Relaxed surfaces of HfW2O8 (C2/c)

Miller indices refer to the conventional cell with roughly a = 9.6 Å, b = 11.6 Å, c = 5.0 Å, beta = 91.0°. A slab's termination, or an adsorbate's site, needn't be the most stable one. Unless it was free, the lattice is the bulk crystal's, which may come from another functional.

A (110) slab (4 Hf, 32 O and 8 W atoms), relaxed in r2SCAN:
44
Lattice="4.9632 0 0 0.0434 7.7005 0 0 0 31.049" pbc="T T F"
O 3.26 3.249 7.467
O 0.348 4.653 8.795
W 3.79 3.585 9.033
O 2.835 5.35 9.334
O 4.698 2.048 9.487
O 2.255 3.077 10.158
O 0.894 7.101 10.234
W 1.32 5.365 10.327
Hf 1.244 1.413 10.649
O 4.776 4.445 11.213
O 3.013 0.688 11.509
O 2.167 5.289 11.949
O 0.413 1.613 12.396
Hf 3.793 4.606 12.957
W 3.777 0.62 13.147
O 4.393 6.645 13.154
O 2.89 2.773 13.322
O 0.495 3.853 13.989
O 2.274 0.527 14.147
W 1.324 2.324 14.417
O 4.78 1.304 14.726
O 3.147 5.088 14.979
O 1.859 2.612 16.07
O 0.226 6.396 16.323
W 3.682 5.376 16.632
O 2.732 7.174 16.902
O 4.512 3.848 17.06
O 2.117 4.927 17.727
O 0.614 1.055 17.895
W 1.23 7.081 17.902
Hf 1.213 3.094 18.092
O 4.594 6.088 18.653
O 2.839 2.412 19.1
O 1.994 7.012 19.54
O 0.23 3.256 19.836
Hf 3.763 6.287 20.4
W 3.687 2.335 20.722
O 4.112 0.599 20.815
O 2.752 4.623 20.892
O 0.309 5.652 21.562
O 2.172 2.35 21.715
W 1.217 4.115 22.016
O 4.658 3.048 22.254
O 1.746 4.451 23.582

A (22-1) slab (8 Hf, 64 O and 16 W atoms), relaxed in r2SCAN:
88
Lattice="7.7006 0 0 -1.7089 12.4117 0 0 0 26.5755" pbc="T T F"
O 1.698 4.95 7.168
O 1.657 7.611 7.492
O 6.253 1.408 7.753
O 4.961 3.925 7.884
O 3.149 11.715 7.857
O 0.771 10.093 8.12
O -0.936 12.299 8.226
O 3.944 6.657 8.383
W 2.294 5.772 8.53
O -1.059 7.98 8.452
Hf 1.246 12.04 8.52
W 4.938 12.02 8.466
O 5.108 10.203 8.598
O 3.691 1.558 8.656
W 0.666 8.389 8.749
W 5.237 2.545 8.815
Hf 4.708 8.286 9.16
O 1.06 6.595 9.632
O 7.019 2.955 9.717
O 2.646 4.396 9.675
O 2.822 8.918 9.717
O 6.29 0.127 10.114
O 1.461 11.593 10.407
O 0.539 8.983 10.607
O 4.803 2.949 10.714
O 6.324 5.241 10.797
O 5.126 7.682 11.025
O 2.3 1.545 11.244
W 2.15 9.505 11.45
W 6.95 3.436 11.476
Hf 2.996 3.497 11.466
O 3.724 10.467 11.658
O 0.929 3.894 11.784
O -1.122 11.807 11.772
O 3.826 5.367 11.926
W 5.409 6.199 12.03
W 0.546 12.329 12.037
O 6.866 1.801 12.231
Hf 4.526 12.244 12.194
O 2.509 8.102 12.495
O 1.215 10.564 12.639
O 4.362 0.46 12.742
O -0.555 6.834 12.81
O 6.074 4.286 13.041
O 3.196 3.043 13.534
O 2.124 0.495 13.765
O 4.908 6.869 13.833
O 6.346 9.177 13.936
O 5.052 11.639 14.08
O 2.403 5.528 14.345
Hf 3.035 7.496 14.381
W 3.861 1.13 14.545
W -0.686 7.412 14.539
O 5.443 1.962 14.65
O 0.64 3.435 14.791
O 0.982 7.934 14.803
O 3.837 9.273 14.918
Hf 6.274 3.832 15.11
W 2.32 3.893 15.1
W 5.411 10.236 15.126
O -0.731 5.784 15.331
O 2.435 12.059 15.551
O 2.946 2.088 15.779
O 4.466 4.38 15.862
O -0.679 10.758 15.969
O 6.1 8.147 16.169
O 2.979 7.202 16.461
O 0.509 0.734 16.943
O 6.623 2.933 16.901
O 2.251 4.374 16.858
O 4.739 10.823 16.859
Hf 2.853 11.455 17.416
W 4.032 4.784 17.76
W -0.806 11.352 17.826
O 5.578 5.771 17.92
W 6.976 1.557 18.045
O 2.453 9.538 17.977
W 2.622 7.72 18.11
Hf 6.314 7.701 18.056
O 0.919 11.76 18.123
O 5.326 0.672 18.192
O 0.796 7.442 18.349
O -0.911 9.647 18.455
O 4.309 3.404 18.692
O 4.412 8.026 18.719
O 3.016 5.921 18.822
O 5.903 12.13 19.084
O -0.13 2.379 19.408

A (010) slab (4 Hf, 32 O and 8 W atoms), relaxed in r2SCAN:
44
Lattice="4.9632 0 0 0.0869 9.6506 0 0 0 26.0445" pbc="T T F"
O 1.746 3.02 6.852
O 0.823 6.631 6.852
O 4.573 1.303 7.786
O 2.959 8.348 7.786
W 0.997 2.382 8.237
W 1.572 7.269 8.237
Hf 3.722 0 9.111
O 2.126 1.262 9.075
O 0.443 8.389 9.075
O 0.533 3.705 9.368
O 2.036 5.946 9.368
O 4.394 1.241 10.69
O 3.138 8.409 10.69
O 2.959 3.605 11.029
Hf 1.284 4.825 10.954
O 4.573 6.045 11.029
W 3.813 2.33 11.978
W 3.719 7.321 11.978
O 0.411 3.478 12.269
O 2.157 6.173 12.269
O 2.313 1.443 12.542
O 0.255 8.208 12.542
O 4.795 1.443 13.503
O 2.737 8.208 13.503
O 2.893 3.478 13.776
O 4.639 6.173 13.776
W 1.331 2.33 14.066
W 1.237 7.321 14.066
O 0.477 3.605 15.015
O 2.091 6.045 15.015
Hf 3.766 4.825 15.091
O 1.913 1.241 15.355
O 0.656 8.409 15.355
O 3.014 3.705 16.676
O 4.517 5.946 16.676
Hf 1.241 0 16.934
O 4.607 1.262 16.97
O 2.924 8.389 16.97
W 3.478 2.382 17.807
W 4.053 7.269 17.807
O 2.091 1.303 18.258
O 0.477 8.348 18.258
O 4.227 3.02 19.192
O 3.304 6.631 19.192

A (11-2) slab (10 Hf, 80 O and 20 W atoms), relaxed in r2SCAN:
110
Lattice="7.7006 0 0 -3.3339 15.8068 0 0 0 29.5137" pbc="T T F"
O 0.052 10.34 7.836
O 1.795 1.762 8.021
O 5.103 11.127 8.538
W -0.859 11.08 9.07
O -0.309 12.794 9.36
W 2.354 1.73 9.625
O 2.955 13.054 9.598
O 2.046 6.861 9.742
Hf 3.439 10.776 9.74
O -0.473 15.748 9.804
O 4 2.511 9.921
O 1.708 3.783 9.857
O 3.837 8.854 9.914
O 4.369 5.502 10.165
O 1.522 10.721 10.3
W 3.535 7.087 10.515
O -0.9 10.143 10.624
O 6.662 3.647 10.787
O 1.056 1.708 10.943
Hf -0.376 14.104 10.908
W 3.701 13.494 11.146
O 4.25 11.679 11.249
O -2.297 14.119 11.249
O 3.054 15.37 11.165
W 0.672 3.706 11.322
Hf 4.677 3.818 11.302
O 5.496 7.513 11.552
O 0.76 5.427 11.883
W 0.656 10.153 11.94
O 0.883 8.424 11.972
O -0.144 12.388 12.202
O 0.639 15.218 12.241
O 3.113 6.928 12.291
O 5.259 1.912 12.441
O 2.89 3.652 12.36
W 5.557 0.212 12.689
O 2.712 13.331 12.659
O 5.241 5.16 12.83
O 2.123 10.676 12.86
O 0.598 3.062 13.119
W 5.385 6.931 13.212
Hf 1.303 6.747 13.362
O -0.5 10.283 13.399
O 7.159 0.124 13.704
O 4.997 11.972 13.695
O -0.651 7.066 13.847
O 4.669 8.662 13.811
O 2.569 1.298 14.036
W -0.962 12.103 13.958
W 2.255 3.079 14.102
O -0.834 13.896 14.215
Hf 2.921 11.952 14.267
O 1.608 5.171 14.555
O 2.135 8.093 14.648
O 1.64 15.545 14.557
O 3.828 3.624 14.866
O 4.356 6.546 14.959
O 0.99 11.978 14.956
Hf -0.291 15.571 15.246
O 3.464 13.627 15.299
W 3.709 8.637 15.412
O 3.394 10.418 15.478
W 3.592 15.42 15.555
O 1.295 3.054 15.702
O 6.615 4.651 15.667
O -1.195 11.593 15.81
O -2.367 15.551 15.818
O 6.464 1.434 16.114
Hf 4.661 4.97 16.152
W 0.578 4.785 16.302
O 5.366 8.654 16.395
O 3.84 1.041 16.653
O 0.723 6.556 16.684
W 0.407 11.504 16.825
O -0.083 14.192 16.855
O 0.704 9.805 17.073
O 2.85 4.788 17.223
O 3.073 8.064 17.153
O 1.991 12.305 17.272
O 2.774 15.135 17.312
O 5.081 3.292 17.542
W 5.307 1.563 17.574
O 5.204 6.289 17.63
O 0.468 4.203 17.962
Hf 1.287 7.898 18.211
W 5.291 8.01 18.192
O 1.713 0.038 18.265
O -0.425 12.154 18.349
O -2.774 13.405 18.264
W -1.071 14.029 18.368
O 4.907 10.009 18.57
Hf 3.006 13.419 18.606
O -0.699 8.069 18.727
O 6.864 1.574 18.89
W 2.428 4.63 18.998
O 4.441 0.996 19.213
O 1.595 6.215 19.349
O 2.126 2.862 19.599
O 1.964 9.206 19.593
O 4.256 7.933 19.657
O 3.103 11.775 19.71
Hf 2.524 0.941 19.773
O 3.918 4.856 19.772
W 3.61 9.986 19.888
O -0.325 14.469 19.916
O 2.939 14.73 20.154
W 6.822 0.637 20.444
O 0.861 0.59 20.976
O 4.169 9.954 21.493
O 5.912 1.376 21.678

A (111) slab (6 Hf, 48 O and 12 W atoms), relaxed in r2SCAN:
66
Lattice="7.7006 0 0 1.625 9.0401 0 0 0 28.6623" pbc="T T F"
O 8.04 7.035 6.704
W 8.261 7.176 8.38
O 8.464 8.97 8.749
O 6.444 3.24 8.836
O 1.98 6.148 8.809
O 6.829 6.427 9.201
O 4.67 1.214 9.31
O 3.073 3.555 9.575
W 6.558 1.655 9.706
O 0.683 1.673 9.921
Hf 2.936 1.574 10.1
O 8.283 4.541 10.345
Hf 6.213 4.79 10.379
O 4.131 8.566 10.386
W 2.291 4.92 10.539
O 4.394 5.699 10.801
O 5.869 2.929 11.081
O 2.189 6.657 11.309
O 6.259 0.657 11.445
W 3.88 7.45 11.741
O 3.697 1.598 11.903
O 2.467 4.113 12.136
O 6.798 4.993 12.386
O 5.47 7.428 12.635
W 5.39 1.697 12.701
O 2.981 8.496 12.925
O 7.083 2.429 13.358
O 4.836 3.418 13.504
O 3.27 6.185 13.78
O 5.164 0.519 14.01
W 6.942 4.174 13.988
Hf 3.05 4.186 14.119
O 8.363 7.346 14.219
O 0.934 4.448 14.444
Hf 6.247 7.607 14.543
O 2.509 2.235 14.652
W 2.356 7.62 14.674
O 6.028 5.609 14.882
O 4.462 8.376 15.159
O 0.59 0.324 15.304
O 6.316 3.298 15.738
W 2.283 1.057 15.961
O 3.828 4.365 16.027
O 2.5 6.8 16.276
O 6.831 7.681 16.527
O 3.976 1.156 16.76
W 5.418 4.344 16.921
O 1.413 2.097 17.218
O 7.109 5.137 17.354
O 3.428 8.865 17.581
O 4.903 6.095 17.861
W 7.007 6.874 18.123
O 5.167 3.228 18.276
Hf 3.085 7.004 18.283
O 8.715 7.253 18.317
Hf 4.736 1.179 18.562
O 6.99 1.081 18.741
W 1.114 1.099 18.956
O 6.224 8.239 19.088
O 3.002 1.54 19.353
O 2.468 5.367 19.461
O 2.854 8.554 19.826
O 0.834 2.824 19.914
O 7.317 5.646 19.853
W 1.036 4.618 20.282
O 1.257 4.758 21.958

A (11-1) slab (6 Hf, 48 O and 12 W atoms), relaxed in r2SCAN:
66
Lattice="7.7006 0 0 -1.6809 8.982 0 0 0 27.4604" pbc="T T F"
O 5.366 7.845 7.415
O 1.8 3.124 7.736
O 2.468 0.04 7.908
O 4.202 2.436 8.299
O 6.796 3.619 8.624
O 1.004 5.673 8.702
W 2.681 1.528 8.845
W 0.805 3.896 9.033
O 3.187 7.552 9.124
W 5.103 7.625 9.067
O 5.122 5.779 9.349
Hf 1.23 7.562 9.449
Hf 4.911 3.839 9.504
O 1.144 1.97 9.724
O -0.863 7.789 9.747
O 6.454 0.519 9.843
O 2.885 3.993 10.101
O 3.421 0.628 10.251
O 0.586 4.14 10.933
O 5.312 2.685 11.059
O 1.337 6.808 11.376
W 5.884 0.973 11.498
O 4.074 8.085 11.802
W 2.208 4.215 11.936
O 3.723 5.188 12.277
O 7.382 1.338 12.398
O 2.501 2.629 12.616
O -1.165 6.568 12.667
W 0.528 6.887 13.011
O 4.934 1.085 13.243
O 0.626 8.665 13.169
O 1.218 5.051 13.262
Hf 4.437 6.827 13.283
Hf 3.18 1.313 14.177
O 6.398 3.089 14.198
O 2.682 7.055 14.217
O 5.31 8.457 14.291
W 7.089 1.253 14.449
O 1.081 1.572 14.793
O 5.116 5.511 14.844
O 0.234 6.802 15.062
O 3.894 2.952 15.183
W 5.408 3.925 15.524
O 3.543 0.055 15.658
W 1.732 7.167 15.963
O 6.28 1.332 16.084
O 2.304 5.455 16.401
O -0.67 4 16.528
O 4.196 7.512 17.21
O 4.732 4.147 17.36
O 1.163 7.621 17.617
O 0.779 0.351 17.714
O 6.473 6.17 17.736
Hf 6.387 0.578 18.011
Hf 2.705 4.301 17.957
O 2.494 2.361 18.111
O 4.429 0.588 18.336
W 2.514 0.515 18.393
W 6.811 4.244 18.427
W 4.936 6.612 18.615
O 6.613 2.467 18.758
O 0.82 4.521 18.836
O 3.415 5.703 19.161
O 5.149 8.1 19.552
O 5.817 5.016 19.725
O 2.251 0.295 20.046

A (11-1) slab (10 Hf, 80 O and 20 W atoms), relaxed in r2SCAN:
110
Lattice="7.7006 0 0 -1.6809 8.982 0 0 0 35.772" pbc="T T F"
O 5.524 7.894 7.466
O 1.914 2.971 7.851
O 0.972 8.959 8.123
O 4.325 2.406 8.354
O 6.92 3.545 8.697
O 1.089 5.617 8.747
W 2.845 1.499 8.982
W 0.917 3.837 9.118
W 5.251 7.64 9.112
O 3.313 7.484 9.198
O 5.304 5.791 9.314
Hf 4.991 3.883 9.516
Hf 1.385 7.415 9.635
O 6.49 0.54 9.794
O -0.745 7.792 9.842
O 1.34 1.913 9.898
O 2.981 4.075 10.098
O 3.76 0.667 10.437
O 0.666 4.121 10.972
O 5.38 2.755 11.066
W 5.681 0.936 11.355
O 1.511 6.668 11.516
O 4.175 8.08 11.794
W 2.297 4.319 11.975
O 7.248 1.365 12.301
O 3.856 5.218 12.318
O 2.593 2.686 12.548
O -1.081 6.532 12.81
O 0.688 8.671 13.112
O 4.91 1.082 13.217
W 0.602 6.877 13.231
Hf 4.562 6.855 13.319
O 1.32 4.995 13.356
O 6.409 3.258 14.025
Hf 3.133 1.346 14.083
W 7.06 1.36 14.192
O 2.767 7.129 14.232
O 5.329 8.552 14.289
O 1.034 1.716 14.593
O 5.091 5.534 14.95
O 3.87 3.042 15.003
O 0.505 6.797 15.076
W 5.414 3.873 15.433
O 3.215 0.273 15.812
O 6.107 1.591 15.843
W 2.202 7.054 16.111
O -0.577 4.144 16.425
O 2.514 5.37 16.579
O 3.742 7.859 16.631
O 0.559 0.174 17.099
O 2.344 2.3 17.339
O 4.878 3.818 17.339
W 2.246 0.502 17.515
O 1.186 7.58 17.549
Hf 6.209 0.517 17.604
Hf 3.032 4.068 18.168
O 6.375 5.986 18.223
W -0.705 4.082 18.257
O 4.363 0.766 18.433
O 6.898 2.284 18.433
O 0.982 4.411 18.673
O 3.819 5.708 19.141
O 5.047 8.197 19.193
O 2.118 0.441 19.347
W 5.359 6.512 19.662
O 3.135 2.993 19.929
O 6.026 4.312 19.96
W 3.828 0.711 20.339
O -0.645 6.769 20.696
O 5.372 1.542 20.769
O 2.47 8.032 20.822
O 0.507 2.869 21.179
O 2.232 5.015 21.483
O 4.793 6.438 21.54
W 2.181 3.224 21.58
O 2.833 1.327 21.747
Hf 6.108 3.238 21.689
O -1.46 8.571 22.416
W -0.742 6.689 22.541
Hf 2.999 6.711 22.453
O 4.332 3.502 22.555
O -0.828 4.896 22.661
O 0.941 7.035 22.962
O 6.649 1.898 23.224
O 1.993 3.22 23.471
O 3.704 8.348 23.454
W 6.945 0.265 23.797
O 3.386 5.487 23.978
O 6.05 6.899 24.256
W 3.56 3.649 24.418
O 3.862 1.829 24.706
O 0.875 0.463 24.8
O 5.481 3.917 25.335
O 6.26 0.51 25.674
O 0.201 2.672 25.874
O 0.605 5.775 25.93
O 2.752 4.044 25.978
Hf 6.176 6.152 26.137
Hf 4.251 0.702 26.256
O 2.257 7.776 26.458
O 4.248 6.082 26.574
W 0.624 0.747 26.654
W 2.31 5.927 26.66
W 6.396 3.086 26.79
O -1.229 7.95 27.025
O 2.322 1.04 27.075
O 4.917 2.179 27.418
O 6.588 4.608 27.649
O 7.328 1.614 27.921
O 2.037 5.672 28.306

A (10-1) slab (10 Hf, 80 O and 20 W atoms), relaxed in r2SCAN:
110
Lattice="10.8126 0 0 0 12.0024 0 0 0 26.0787" pbc="T T F"
O 6.914 8.187 7.557
O 1.508 9.816 7.557
O 4.114 6.614 7.837
O 9.952 8.311 7.792
O 4.546 9.692 7.792
O 9.521 11.389 7.837
O 3.433 0.155 7.975
O 8.839 5.846 7.975
W 8.354 7.649 8.393
W 2.948 10.355 8.393
Hf 0.592 8.45 9.22
Hf 5.999 9.553 9.22
O 2.637 8.447 9.389
O 8.044 9.556 9.389
W 3.82 6.747 9.498
W 9.226 11.256 9.498
O 5.137 1.803 9.631
O 10.543 4.199 9.631
O 7.721 0.391 9.669
W 3.569 0.926 9.739
O 2.401 2.264 9.673
O 7.807 3.737 9.673
W 8.975 5.075 9.739
O 2.315 5.611 9.669
O 7.79 6.852 9.914
O 2.383 11.152 9.914
O 10.396 6.88 10.004
O 5.143 8.062 9.996
O 10.549 9.942 9.996
O 4.99 11.123 10.004
O 10.421 0.603 10.094
O 5.015 5.398 10.094
Hf 6.96 2.002 10.663
Hf 1.554 3.999 10.663
O 3.675 0.554 11.539
O 9.081 5.448 11.539
O 8.766 2.073 11.689
O 3.36 3.928 11.689
O 0.672 2.366 11.774
O 6.079 3.635 11.774
O 3.632 6.627 11.783
O 9.038 11.377 11.783
W 10.249 1.089 11.929
W 4.842 4.912 11.929
O 1.003 7.897 11.897
O 6.409 10.106 11.897
W 10.208 7.01 12.037
W 4.802 10.994 12.037
O 9.085 8.347 12.083
O 3.679 9.656 12.083
O 6.268 0.906 12.224
O 0.861 5.095 12.224
O 6.19 6.444 12.341
O 0.783 11.559 12.341
Hf 2.798 7.879 13.039
Hf 8.204 10.125 13.039
O 10.219 6.444 13.737
O 4.812 11.559 13.737
O 10.141 0.906 13.855
O 4.735 5.095 13.855
W 6.2 7.01 14.042
O 7.323 8.347 13.995
O 1.917 9.656 13.995
W 0.794 10.994 14.042
W 6.16 1.089 14.149
W 0.753 4.912 14.149
O 4.593 7.897 14.181
O 9.999 10.106 14.181
O 4.923 2.366 14.305
O 10.33 3.635 14.305
O 1.964 6.627 14.296
O 7.37 11.377 14.296
O 7.642 2.073 14.39
O 2.236 3.928 14.39
O 1.921 0.554 14.539
O 7.327 5.448 14.539
Hf 9.448 2.002 15.416
Hf 4.042 3.999 15.416
O 5.987 0.603 15.985
O 0.581 5.398 15.985
O 6.012 6.88 16.075
O 0.453 8.062 16.083
O 5.86 9.942 16.083
O 0.606 11.123 16.075
O 8.619 6.852 16.165
O 3.213 11.152 16.165
W 2.027 0.926 16.34
W 7.433 5.075 16.34
O 8.687 0.391 16.41
O 0.459 1.803 16.448
O 3.195 2.264 16.406
O 8.601 3.737 16.406
O 5.865 4.199 16.448
O 3.281 5.611 16.41
W 1.776 6.747 16.58
W 7.182 11.256 16.58
O 2.958 8.447 16.69
O 8.365 9.556 16.69
Hf 5.004 8.45 16.858
Hf 10.41 9.553 16.858
W 8.054 7.649 17.685
W 2.648 10.355 17.685
O 2.163 0.155 18.104
O 7.57 5.846 18.104
O 1.481 6.614 18.242
O 6.888 11.389 18.242
O 6.457 8.311 18.286
O 1.05 9.692 18.286
O 9.494 8.187 18.522
O 4.088 9.816 18.522
